Relaxed surfaces of Co2ZnGe (Fm-3m)

Miller indices refer to the conventional cell with roughly a = 5.7 Å. A slab's termination, or an adsorbate's site, needn't be the most stable one. Unless it was free, the lattice is the bulk crystal's, which may come from another functional.

A (110) slab with H added as an adsorbate (Co16Ge8HZn8), relaxed in RPBE with the first 16 atoms held:
33
Lattice="4.1245 5.7298 0 -4.1245 5.7298 0 0 0 20.2067" pbc="T T F"
Zn -2.062 5.73 5.449
Zn 2.062 5.73 5.449
Ge -2.062 2.865 5.699
Ge 2.062 2.865 5.699
Co 0 1.462 5.868
Co 0 4.268 5.868
Co 0 7.191 5.868
Co 0 9.998 5.868
Ge 0 0 7.808
Co -2.062 4.3 7.823
Co 2.062 4.3 7.823
Ge 0 5.73 7.808
Co -2.062 7.16 7.823
Co 2.062 7.16 7.823
Zn 0 2.865 7.867
Zn 0 8.595 7.867
Zn 2.062 5.708 9.844
Zn -2.062 5.752 9.844
Co -0.009 1.44 9.885
Ge -2.062 2.865 9.903
Ge 2.062 2.865 9.872
Co -0.009 4.29 9.885
Co 0.009 7.169 9.885
Co 0.009 10.02 9.885
Co -2.062 4.375 11.831
Co 2.062 7.084 11.831
Co 2.062 4.265 11.858
Co -2.062 7.195 11.858
Ge 0 0 12.014
Ge 0 5.73 12.014
Zn -0.069 2.865 12.235
Zn 0.069 8.595 12.235
H 2.062 2.865 12.83

A (110) slab with S added as an adsorbate (Co16Ge8SZn8, net moment 0.5 μB), relaxed in RPBE with the first 16 atoms held:
33
Lattice="4.1245 5.7298 0 -4.1245 5.7298 0 0 0 20.2067" pbc="T T F"
Zn -2.062 5.73 5.449
Zn 2.062 5.73 5.449
Ge -2.062 2.865 5.699
Ge 2.062 2.865 5.699
Co 0 1.462 5.868
Co 0 4.268 5.868
Co 0 7.191 5.868
Co 0 9.998 5.868
Ge 0 0 7.808
Co -2.062 4.3 7.823
Co 2.062 4.3 7.823
Ge 0 5.73 7.808
Co -2.062 7.16 7.823
Co 2.062 7.16 7.823
Zn 0 2.865 7.867
Zn 0 8.595 7.867
Zn 2.062 5.71 9.829
Zn -2.062 5.751 9.826
Co 0.01 1.447 9.902
Co 0.012 4.282 9.901
Co -0.01 7.177 9.902
Ge -2.062 8.594 9.877
Ge 2.062 8.594 9.901
Co -0.012 10.012 9.901
Co -2.062 4.399 11.79
Co 2.062 7.057 11.801
Co 2.062 4.273 11.904
Co -2.062 7.182 11.909
Ge 0 5.726 11.991
Ge 0 11.456 11.991
Zn -0.165 2.866 12.337
Zn 0.165 8.596 12.337
S 2.062 2.865 13.587
